Relaxed crystal structures

Ca2PtN2 (I4/mmm), relaxed in r2SCAN:
{"group": "I4/mmm", "cell": {"a": 3.588, "c": 12.47}, "sites": [["Ca", "4e", 0, 0, 0.3474], ["Pt", "2a", 0, 0, 0], ["N", "4e", 0, 0, 0.1535]]}

Ca2PtN2 (Immm), relaxed in r2SCAN:
{"group": "Immm", "cell": {"a": 3.32, "b": 4.842, "c": 9.308}, "sites": [["Pt", "2a", 0, 0, 0], ["N", "4j", 0.5, 0, 0.1456], ["Ca", "4i", 0, 0, 0.3203]]}
